Relaxed structures: amorphous Al50Ta30Mg20 oxide

A learned potential made each cell by melting and quenching, and DFT then relaxed it at 0 K.

A cell of the glass, with its volume free (Al19Mg7O63Ta11), relaxed in r2SCAN+rVV10:
100
Lattice="10.4831 0 0 0 10.4831 0 0 0 10.4831" pbc="T T T"
O 9.919 1.69 0.043
Ta 4.925 2.895 0.237
Al 3.796 7.693 0.333
O 4.483 9.489 0.288
O 2.093 8.41 0.368
O 7.048 8.566 0.44
O 10.076 9.071 0.35
Al 8.269 2.252 0.525
O 8.882 4.005 0.491
O 8.192 6.375 0.539
O 2.853 6.026 0.575
O 1.729 3.371 0.666
Al 6.071 10.248 0.675
O 1.916 0.543 0.788
Al 0.853 1.906 1.06
O 5.545 1.44 1.344
O 0.131 6.563 1.404
Mg 8.53 9.7 1.376
O 5.004 7.039 1.514
O 4.522 4.042 1.564
Al 9.189 5.321 1.612
Mg 0.994 9.577 1.725
Ta 6.866 7.276 2.038
O 8.123 1.985 2.256
O 6.582 9.991 2.447
Mg 3.872 5.602 2.553
O 7.457 5.463 2.651
O 8.539 8.039 2.709
O 0.485 1.962 2.847
O 9.653 10.232 2.88
Al 6.547 1.495 3.013
O 10.211 4.789 3
Al 0.68 6.537 3.082
O 0.931 8.459 3.392
Al 9.29 1.403 3.526
O 3.748 8.959 3.531
O 2.378 6.432 3.598
O 3.166 2.738 3.742
O 6.165 7.695 3.743
O 5.059 0.925 3.936
O 6.197 3.099 3.855
Al 6.596 4.789 4.035
Ta 5.437 9.492 4.069
Al 1.531 2.444 4.194
Al 2.447 8.099 4.264
Ta 9.456 8.789 4.316
O 4.945 5.3 4.377
O 7.643 0.914 4.451
O 9.951 6.689 4.453
O 9.256 2.821 4.78
Ta 9.75 4.712 4.893
Ta 4.551 2.601 4.97
O 1.123 3.969 5.004
O 9.823 0.249 5.278
O 7.813 4.988 5.388
O 7.983 8.586 5.406
O 1.633 1.319 5.539
O 2.456 8.958 5.863
O 5.614 9.629 5.893
Al 4.282 5.656 6.008
O 0.03 8.548 6.013
Ta 8.251 1.554 6.243
O 3.553 3.964 6.193
O 4.298 1.564 6.433
Ta 0.933 10.279 6.368
O 6.808 2.744 6.539
Al 1.815 4.594 6.535
O 2.554 6.209 6.528
O 4.641 7.372 6.63
O 10.417 5.195 6.683
Al 7.034 9.159 6.776
Al 7.169 4.404 6.997
O 5.674 5.258 7.13
Mg 10.265 7.084 7.251
O 7.915 0.069 7.413
O 9.412 2.285 7.513
Ta 3.047 8.074 7.57
Mg 3.517 2.61 7.894
O 0.444 0.069 8.072
O 1.713 3.721 8.117
Al 5.559 6.745 8.142
O 6.794 8.069 8.098
O 8.261 4.647 8.317
Mg 10.117 3.964 8.361
O 1.352 7.643 8.375
O 3.058 9.738 8.418
O 9.321 7.555 8.911
Mg 9.272 0.527 9.019
O 4.086 7.28 9.068
O 3.997 4.056 9.317
O 0.536 5.503 9.543
O 6.44 6.101 9.521
O 3.9 1.561 9.646
Al 7.664 7.495 9.591
Ta 2.239 4.648 9.959
Al 7.598 4.828 9.951
Al 3.142 10.478 10.081
O 6.738 3.227 10.191
Ta 0.434 7.516 10.161
O 7.628 0.546 10.468

A cell of the glass, with its volume free (Al19Mg8O64Ta11), relaxed in r2SCAN+rVV10:
102
Lattice="10.5738 0 0 0 10.5738 0 0 0 10.5738" pbc="T T T"
O 7.732 0.299 0.183
O 4.56 2.532 0.407
O 3.382 7.273 0.548
Al 9.548 5.904 0.561
O 2.392 0.874 0.676
Mg 1.44 7.697 0.675
Mg 8.739 8.769 0.74
Al 7.847 3.849 0.778
Al 6.122 10.339 0.864
O 9.744 1.604 1.137
O 4.409 9.617 1.104
Ta 2.781 2.96 1.19
O 6.788 8.677 1.28
O 10.194 7.247 1.54
Ta 5.033 7.645 1.626
O 3.672 4.603 1.702
O 7.194 2.641 1.804
O 8.291 5.292 1.761
O 1.151 3.446 2.019
Al 8.174 1.153 2.094
O 1.14 8.99 2.422
O 6.551 0.335 2.537
Al 0.132 2.169 2.47
Mg 2.42 0.008 2.633
O 5.897 6.078 2.583
O 8.932 9.97 2.664
O 3.493 1.98 2.774
O 3.634 7.134 3.001
Mg 5.598 2.067 3.053
Al 7.593 6.01 3.187
O 8.319 7.626 3.345
Ta 10.356 8.095 3.325
Al 7.248 9.251 3.273
O 9.188 2.058 3.414
Ta 4.131 5.203 3.413
O 5.63 8.47 3.448
O 1.058 1.146 3.527
O 5.221 3.822 4.016
O 2.515 4.508 4.129
O 3.235 9.587 4.105
O 0.606 6.723 4.258
Mg 10.023 0.392 4.354
Mg 2.539 2.433 4.516
Al 4.202 8.131 4.469
O 7.967 5.018 4.606
O 7.111 2.363 4.707
O 10.554 4.047 4.819
O 4.907 1.273 5.022
Ta 8.885 3.224 5.008
Al 1.198 5.253 5.01
O 7.511 9.713 5.027
O 10.079 9.106 5.081
O 4.179 6.423 5.318
Al 3.8 10.558 5.416
O 9.737 1.653 5.861
Ta 5.726 2.746 5.93
O 2.504 0.998 5.971
O 7.82 7.152 6.06
O 4.593 9.088 6.104
O 3.839 3.436 6.153
Ta 8.554 8.835 6.266
O 5.906 4.712 6.415
Al 7.536 5.426 6.411
O 2.004 5.302 6.605
O 8.17 3.676 6.738
Ta 4.006 5.238 6.928
Al 9.732 1.088 7.463
O 8.559 10.358 7.474
Al 2.019 1.42 7.559
O 6.085 1.75 7.601
Al 5.199 8.414 7.56
O 1.29 2.975 7.76
O 10.062 8.09 7.794
O 0.675 0.253 7.873
O 10.222 5.061 7.871
O 5.17 6.672 7.915
O 7.874 5.832 8.176
O 6.831 8.635 8.227
O 4.475 3.956 8.506
Mg 7.01 0.063 8.638
Mg 8.668 3.825 8.632
Ta 1.379 4.692 8.594
O 2.954 5.929 8.645
Al 9.619 6.57 8.624
O 3.329 1.057 8.683
Al 0.369 9.318 8.766
O 9.189 1.897 8.885
O 4.148 8.739 8.926
Al 6.964 7.013 9.152
Ta 5.347 2.576 9.321
Al 4.084 6.987 9.513
O 6.92 3.471 9.806
O 1.832 9.128 9.764
O 5.426 0.403 9.853
O 0.443 6.268 9.891
Ta 3.369 10.296 10.043
O 2.016 3.747 10.129
O 8.548 7.138 10.085
O 9.915 9.771 10.083
Al 9.351 0.832 10.251
O 9.292 4.3 10.411
O 5.686 6.834 10.399

A cell of the glass, with its volume free (Al18Mg7O64Ta12), relaxed in r2SCAN+rVV10:
101
Lattice="10.65 0 0 0 10.65 0 0 0 10.65" pbc="T T T"
Al 7.231 2.167 0.247
O 8.934 2.682 0.162
O 0.456 8.492 0.278
O 10.108 4.852 0.434
O 7.756 7.039 0.371
O 1.201 2.526 0.524
O 5.085 6.943 0.535
Ta 9.186 8.495 0.563
Al 1.905 9.446 0.567
O 3.681 10.449 0.811
Ta 2.8 1.471 0.931
Ta 5.268 5.053 1.3
O 6.523 3.45 1.358
Ta 10.435 3.182 1.518
Al 6.339 7.642 1.61
O 7.306 9.106 1.606
O 1.397 0.167 1.708
O 7.26 1.147 1.702
Mg 8.518 5.741 1.684
O 2.615 8.275 1.734
O 9.6 9.957 1.945
O 9.539 7.287 2.181
O 6.595 5.97 2.314
O 3.814 4.982 2.351
O 3.409 2.155 2.52
O 9.692 1.787 2.642
O 8.945 4.156 2.786
O 5.135 8.168 2.848
Ta 7.658 2.646 3.032
O 0.843 3.937 2.962
Ta 7.943 10.288 3.011
Ta 3.457 8.638 3.339
Ta 0.388 10.571 3.365
O 1.196 8.971 3.914
O 3.675 10.4 3.936
O 6.309 3.509 4.034
Mg 2.801 5.356 3.998
Mg 10.086 7.472 4.016
O 7.493 1.174 4.13
Al 3.094 1.378 4.072
O 7.108 9.177 4.212
O 1.347 1.203 4.338
O 9.465 10.118 4.405
Ta 10.374 4.523 4.465
O 0.908 6.063 4.48
O 8.973 5.795 4.796
O 3.243 7.259 4.752
O 9.248 3.093 5.218
O 4.296 4.979 5.344
O 3.69 2.394 5.353
O 6.38 6.895 5.579
Ta 5.389 3.365 5.691
Al 6.502 8.658 5.727
Mg 1.445 7.795 5.816
Al 4.612 6.69 5.906
O 10.043 8.099 5.872
O 0.776 3.874 6.041
Al 7.737 5.9 6.055
O 4.821 8.738 6.166
O 6.206 1.751 6.34
Al 9.313 9.694 6.343
O 9.248 0.788 6.582
O 6.878 4.456 6.603
Ta 9.949 2.42 6.919
O 7.635 9.268 6.926
O 2.056 9.437 6.856
Mg 2.597 2.14 7.011
Al 3.74 9.592 7.208
O 0.938 6.536 7.397
O 0.891 1.378 7.546
O 8.521 6.536 7.472
O 3.894 0.696 7.649
Al 1.219 4.823 7.562
O 4.235 6.336 7.591
Al 10.073 7.478 7.683
O 5.08 3.288 7.807
Al 5.62 1.336 7.949
O 10.264 9.326 7.917
O 2.577 3.853 8.047
O 8.553 2.891 8.102
Al 1.062 10.301 8.112
Al 6.918 3.662 8.242
O 10.603 4.047 8.459
Al 7.076 9.25 8.656
O 3.878 8.761 8.831
O 5.898 10.482 8.815
O 6.416 7.602 8.866
Al 3.919 3.648 9.09
Al 7.875 6.6 9.221
Ta 4.23 6.978 9.338
O 6.501 2.237 9.351
O 7.671 4.827 9.417
O 9.652 7.102 9.506
Al 9.28 3.975 9.57
Mg 4.053 10.567 9.582
O 1.914 10.425 9.678
O 8.349 9.488 9.844
O 2.535 6.505 9.893
O 3.771 2.197 10.114
O 4.738 4.834 10.054
Mg 0.674 6.53 10.456

A cell of the glass, with its volume free (Al19Mg8O64Ta11), relaxed in r2SCAN+rVV10:
102
Lattice="10.6179 0 0 0 10.6179 0 0 0 10.6179" pbc="T T T"
Al 8.69 6.55 0.031
O 4.872 0.601 0.082
Ta 0.886 5.99 0.082
O 3.859 3.186 0.42
Mg 0.012 0.718 0.521
O 5.876 8.234 0.621
O 6.505 2.763 0.715
O 9.494 9.727 0.732
O 1.143 4.084 0.792
Al 7.564 9.239 0.785
O 7.267 5.933 0.86
O 10.013 6.768 1.219
Al 5.916 1.237 1.348
O 1.803 7.054 1.483
O 1.597 10.304 1.472
Mg 0.322 8.61 1.602
Mg 7.476 4.092 1.698
O 4.315 6.732 1.83
O 10.022 1.938 1.89
O 6.869 10.532 1.983
Al 3.663 3.007 2.131
Ta 6.218 6.988 2.173
O 9.295 4.426 2.353
O 7.772 8.204 2.388
Ta 0.307 3.49 2.47
O 2.154 2.182 2.59
O 4.959 1.919 2.748
O 3.438 4.556 2.842
Al 2.03 0.444 2.994
O 6.452 5.35 3.111
Ta 2.571 6.165 3.073
Mg 9.635 6.241 3.239
O 0.877 5.33 3.3
Al 7.108 9.577 3.448
O 10.317 8.135 3.498
Mg 9.129 1.676 3.645
O 5.652 8.351 3.594
O 3.602 10.549 3.796
O 7.595 2.918 3.884
O 2.665 7.991 3.887
O 0.738 0.063 4.11
O 8.593 10.48 4.127
Al 4.906 1.07 4.287
O 0.031 2.801 4.311
Al 4.115 8.916 4.291
O 6.235 10.566 4.72
O 5.07 4.039 4.831
Ta 6.905 4.39 4.759
O 8.286 5.885 4.896
Ta 10.247 9.374 4.85
O 2.857 5.909 5.066
Al 3.635 4.441 5.712
O 8.514 8.65 5.732
Al 0.806 3.252 5.801
Al 2.465 7.545 5.81
O 4.66 1.6 5.899
O 2.529 3.106 5.948
O 0.8 8.41 6.042
O 3.969 8.519 5.989
Ta 7.711 0.138 6.129
O 0.19 4.838 6.191
Al 8.219 7 6.309
O 9.687 0.288 6.399
O 7.512 1.891 6.546
O 6.741 4.467 6.688
O 6.608 7.001 6.981
O 1.89 0.445 7.053
Ta 3.527 1.339 7.332
O 4.078 5.156 7.287
O 0.213 2.612 7.382
Mg 5.341 8.537 7.38
O 9.586 6.643 7.482
O 2.039 6.997 7.458
O 6.766 9.99 7.53
Al 5.753 5.665 7.827
Al 0.414 7.828 7.804
Al 7.058 3.155 7.864
Ta 0.206 0.801 8.023
Ta 10.138 4.716 7.952
O 8.674 3.691 8.224
O 4.381 10.502 8.222
Al 2.765 5.688 8.329
O 10.367 9.404 8.374
O 3.604 2.702 8.578
O 6.115 1.971 8.75
O 1.334 4.657 8.832
O 4.931 7.115 8.814
O 6.059 4.435 9.07
Al 5.906 0.283 9.161
O 9.525 0.892 9.368
O 0.724 7.373 9.519
Al 9.019 9.696 9.571
O 1.457 1.19 9.675
Mg 2.196 3.092 9.937
O 9.73 5.352 9.862
Al 5.295 3.084 9.959
O 8.279 8.065 9.97
O 7.32 10.307 9.992
O 2.977 5.924 10.087
O 3.155 8.846 10.195
Ta 4.184 7.451 10.514
Mg 2.935 0.084 10.557

A cell of the glass, with its volume free (Al19Mg7O63Ta11), relaxed in r2SCAN+rVV10:
100
Lattice="10.482 0 0 0 10.482 0 0 0 10.482" pbc="T T T"
O 10.282 0.414 0.09
O 3.984 8.678 0.111
Al 5.583 9.634 0.313
O 8.505 7.713 0.366
O 5.746 2.549 0.587
Al 8.971 3.242 0.641
Al 1.259 9.977 0.569
Al 8.699 0.216 0.746
O 8.223 4.823 0.931
Mg 4.767 6.846 0.974
O 1.032 8.298 0.981
O 8.065 1.816 1.212
O 3.383 3.635 1.217
O 6.107 8.311 1.521
Al 1.532 3.756 1.644
O 5.212 0.252 1.661
O 2.108 0.431 1.707
O 1.671 5.568 1.707
Mg 3.604 1.574 1.923
O 10.243 3.433 1.851
Al 7.836 8.213 1.906
Al 6.375 1.594 2.039
O 5.733 5.287 1.973
O 8.68 9.756 2.257
Al 7.403 5.213 2.445
Ta 1.723 7.316 2.422
Al 4.554 4.135 2.465
O 3.583 7.475 2.528
O 5.103 2.529 3.024
O 7.858 6.817 2.967
Mg 4.912 9.001 2.972
O 1.97 2.752 3.091
Mg 1.146 0.929 3.27
Al 9.716 3.168 3.508
O 6.951 0.907 3.603
O 8.115 3.983 3.564
O 9.774 1.434 3.726
O 1.594 9.026 3.736
O 0.565 6.602 3.809
O 3.862 4.895 3.907
Al 8.505 0.095 3.95
O 4.124 10.36 4.208
O 5.518 7.696 4.467
O 8.034 8.904 4.543
Mg 2.541 3.548 4.806
O 0.141 3.766 4.947
Ta 5.433 1.618 4.971
O 6.25 5.513 5.004
Ta 7.388 7.273 5.019
O 1.513 0.744 5.23
O 8.845 5.921 5.181
Ta 4.335 6.233 5.18
Ta 2.722 9.622 5.169
Al 7.598 4.363 5.296
O 3.233 7.754 5.397
O 6.579 2.946 5.484
Ta 0.378 5.736 5.456
O 3.849 2.337 5.564
O 9.105 0.174 5.705
O 2.265 5.367 5.726
O 6.133 0.383 6.196
Ta 0.064 1.57 6.312
O 0.497 7.541 6.45
O 8.78 2.247 6.806
Al 7.689 0.703 6.936
O 7.184 7.314 6.936
Mg 9.797 9.164 6.902
O 7.842 4.626 7.018
O 3.267 9.833 7.027
O 4.783 5.951 7.163
O 10.467 5.309 7.398
O 0.304 0.264 7.588
O 0.806 2.757 7.642
Al 6.598 5.636 7.773
O 8.116 9.697 7.786
Al 7.96 3.231 8.086
Ta 0.699 6.89 8.325
O 7.082 1.656 8.393
Al 3.564 6.169 8.452
O 2.57 7.658 8.468
O 2.105 5.161 8.648
O 6.323 4.016 8.74
O 9.79 8.065 8.664
Al 0.461 4.147 8.816
O 3.755 2.939 8.937
O 5.716 8.495 8.907
Ta 3.63 9.483 8.872
Ta 7.572 8.377 8.984
Mg 0.901 1.418 9.164
O 7.465 6.347 9.153
Ta 5.474 2.354 9.283
O 4.868 0.395 9.421
O 9.257 3.354 9.367
O 2.112 10.35 9.521
O 10.39 5.747 9.775
Al 3.045 4.172 9.99
O 4.151 5.657 9.999
O 1.369 3.342 10.256
Al 8.757 6.069 10.309
O 7.365 9.923 10.329

A cell of the glass, with its volume free (Al19Mg8O64Ta11), relaxed in r2SCAN+rVV10:
102
Lattice="10.4531 0 0 0 10.4531 0 0 0 10.4531" pbc="T T T"
Mg 6.648 1.266 0.002
O 0.029 0.827 0.213
O 2.555 4.47 0.186
O 8.367 4.516 0.192
O 1.728 7.214 0.231
O 5.371 10.123 0.285
O 2.48 0.114 0.85
O 5.105 5.491 0.828
Ta 4.242 3.72 0.863
Al 1.137 5.327 0.865
O 8.344 2.107 0.997
O 5.861 2.623 1.27
Al 5.019 7.175 1.316
O 9.769 6.258 1.377
O 6.614 8.02 1.352
Al 4.042 10.028 1.383
O 0.109 3.785 1.454
Al 9.344 7.994 1.678
Al 0.094 0.019 1.841
O 3.713 8.302 1.849
Al 9.026 4.68 1.906
O 8.879 9.754 1.884
O 0.558 8.733 1.984
Al 1.988 7.716 2.1
O 1.818 6.008 2.404
Al 7.215 2.465 2.468
O 3.724 3.596 2.604
O 7.547 5.015 2.764
O 6.909 0.757 2.986
O 0.763 1.092 3.078
O 5.204 6.833 3.124
O 4.152 10.446 3.085
Al 7.732 9.579 3.183
O 8.857 3.137 3.345
O 8.299 7.652 3.377
Al 6.863 6.435 3.494
Mg 2.601 4.76 3.601
Al 0.001 2.488 3.894
O 2.413 8.269 3.918
O 6.199 9.155 3.996
O 6.369 2.911 4.097
Ta 4.367 8.374 4.065
Mg 2.535 0.68 4.223
O 1.035 3.842 4.279
Ta 5.591 0.697 4.467
O 8.818 9.999 4.529
Al 7.894 4.235 4.581
O 4.071 1.867 4.774
O 9.429 5.627 4.922
Al 4.926 3.404 5.009
O 3.897 4.775 5.078
O 6.817 5.615 5.066
Al 9.003 7.352 5.073
O 4.346 9.857 5.441
O 10.235 1.707 5.486
Al 0.543 5.027 5.478
O 1.802 6.285 5.619
O 4.327 7.287 5.555
Al 1.715 8.195 5.592
O 10.411 8.233 5.573
O 1.553 10.088 5.597
Ta 10.102 10.344 5.787
O 6.725 0.48 6.021
O 8.23 3.398 6.091
O 7.774 7.9 6.213
O 5.52 3.041 6.636
Ta 3.51 5.819 6.672
Mg 6.922 6.28 6.912
Al 7.357 9.466 6.879
O 0.432 4.284 7.031
Mg 7.233 2.1 7.133
O 2.627 8.248 7.213
O 3.234 3.903 7.417
Al 9.248 3.929 7.374
Mg 4.185 9.542 7.368
O 9.019 10.12 7.389
O 5.122 6.046 7.655
O 8.463 5.413 7.919
O 6.062 9.036 8.015
O 3.335 0.826 8.113
Ta 4.511 2.615 8.244
O 2.445 6.044 8.334
O 10.333 7.242 8.495
O 6.081 1.661 8.641
O 8.894 2.697 8.614
Mg 1.668 4.255 8.632
Ta 1.602 7.692 8.866
O 1.219 9.671 9.009
O 1.056 2.472 9.283
O 5.111 4.094 9.331
Al 5.345 5.909 9.45
O 7.011 6.69 9.41
Mg 9.581 9.837 9.371
Ta 2.08 0.925 9.639
Ta 8.946 6.131 9.638
O 0.115 4.905 9.701
O 7.724 10.213 9.764
O 4.765 7.585 9.973
Ta 6.618 8.713 9.975
O 3.622 2.17 10.129
Ta 9.724 2.82 10.339
O 8.844 8.04 10.331
